Relaxed structures: P42/mnm MnF2(101) on P42/mnm FeF2(101)

1 cell of MnF2(101) on 1 of FeF2(101), with [010] along [010]; the film is strained by −2.6% and −4.5% in the plane and +3.9% along its normal. The learned potential PET-MAD placed the film on the substrate, for up to three pairs of terminations. DFT then relaxed up to 6 Å on each side of the interface, with the rest of the substrate held and the rest of the film rigid, and the same atoms of each slab alone.

The interface (64 F, 18 Fe and 14 Mn atoms), relaxed in r2SCAN+rVV10:
96
Lattice="4.6183 0 0 0 5.6939 0 0 0 56" pbc="T T F"
F 1.363 2.624 6.771
F 0.939 5.47 6.772
Fe 2.155 1.055 7.566
Fe 0.147 3.9 7.568
F 3.688 2.197 8.252
F 3.237 5.049 8.252
F 1.393 0.871 9.41
F 0.915 3.713 9.408
Fe 4.576 2.07 10.113
Fe 2.347 4.917 10.11
F 3.708 0.433 10.919
F 3.216 3.282 10.918
F 0.918 2.019 11.927
F 1.391 4.866 11.927
Fe 0 0.301 12.741
Fe 2.309 3.148 12.741
F 3.227 1.429 13.554
F 3.7 4.276 13.554
F 0.918 0.071 14.628
F 1.391 2.918 14.628
Fe 2.309 1.2 15.442
Fe 0 4.047 15.442
F 3.7 2.328 16.256
F 3.227 5.175 16.256
F 1.391 0.97 17.329
F 0.918 3.817 17.329
Fe 0 2.099 18.143
Fe 2.309 4.946 18.143
F 3.7 0.38 18.957
F 3.227 3.227 18.957
F 0.918 1.869 20.031
F 1.391 4.716 20.031
Fe 0 0.15 20.845
Fe 2.309 2.997 20.845
F 3.227 1.279 21.658
F 3.7 4.126 21.658
F 1.391 2.768 22.732
F 0.918 5.615 22.732
Fe 2.309 1.049 23.546
Fe 0 3.896 23.546
F 3.7 2.178 24.36
F 3.227 5.025 24.36
F 1.374 0.92 25.416
F 0.936 3.767 25.416
Fe 0.004 2.088 26.228
Fe 2.305 4.934 26.228
F 3.666 0.417 27.042
F 3.262 3.264 27.042
F 0.96 1.954 28.087
F 1.349 4.8 28.087
Fe 0.001 0.285 28.903
Fe 2.308 3.131 28.904
F 3.287 1.477 29.741
F 3.643 4.322 29.74
F 0.898 0.156 30.788
F 1.409 3.002 30.787
Mn 2.317 1.352 31.657
Mn 4.609 4.199 31.657
F 3.72 2.545 32.554
F 3.207 5.392 32.554
F 1.413 1.315 33.592
F 0.897 4.162 33.592
Mn 0.01 2.498 34.488
Mn 2.3 5.345 34.489
F 3.727 0.825 35.36
F 3.2 3.671 35.36
F 0.905 2.407 36.448
F 1.403 5.254 36.448
Mn 0 0.743 37.307
Mn 2.309 3.59 37.307
F 3.214 1.926 38.166
F 3.712 4.773 38.166
F 0.905 0.606 39.275
F 1.403 3.453 39.275
Mn 2.309 1.788 40.134
Mn 0 4.636 40.134
F 3.214 0.125 40.993
F 3.712 2.972 40.993
F 1.403 1.651 42.101
F 0.905 4.498 42.101
Mn 0 2.834 42.96
Mn 2.309 5.681 42.96
F 3.712 1.17 43.819
F 3.214 4.017 43.819
F 0.905 2.696 44.928
F 1.403 5.543 44.928
Mn 0 1.032 45.787
Mn 2.309 3.879 45.787
F 3.214 2.215 46.646
F 3.712 5.062 46.646
F 0.905 0.895 47.755
F 1.403 3.742 47.755
Mn 2.309 2.078 48.614
Mn 0 4.925 48.614
F 3.214 0.414 49.473
F 3.712 3.261 49.473

The strained slab of P42/mnm MnF2(101) alone (28 F and 14 Mn atoms), relaxed in r2SCAN+rVV10:
42
Lattice="4.6183 0 0 0 5.6939 0 0 0 32" pbc="T T F"
F 0.841 0.308 6.72
F 1.47 3.155 6.72
Mn 2.21 1.491 7.542
Mn 0.1 4.338 7.542
F 3.736 2.618 8.351
F 3.192 5.466 8.351
F 1.438 1.371 9.509
F 0.87 4.219 9.509
Mn 4.6 2.521 10.345
Mn 2.328 5.368 10.345
F 3.729 0.849 11.227
F 3.198 3.695 11.227
F 0.906 2.405 12.314
F 1.404 5.251 12.314
Mn 0 0.741 13.173
Mn 2.309 3.588 13.173
F 3.215 1.923 14.033
F 3.713 4.771 14.033
F 0.906 0.603 15.141
F 1.404 3.45 15.141
Mn 2.309 1.786 16
Mn 0 4.633 16
F 3.215 0.122 16.859
F 3.713 2.969 16.859
F 1.404 1.648 17.968
F 0.906 4.495 17.968
Mn 0 2.831 18.827
Mn 2.309 5.678 18.827
F 3.713 1.167 19.686
F 3.215 4.014 19.686
F 0.906 2.694 20.794
F 1.404 5.541 20.794
Mn 0 1.03 21.653
Mn 2.309 3.877 21.653
F 3.215 2.213 22.512
F 3.713 5.06 22.512
F 0.906 0.892 23.621
F 1.404 3.739 23.621
Mn 2.309 2.075 24.48
Mn 0 4.922 24.48
F 3.215 0.411 25.339
F 3.713 3.258 25.339
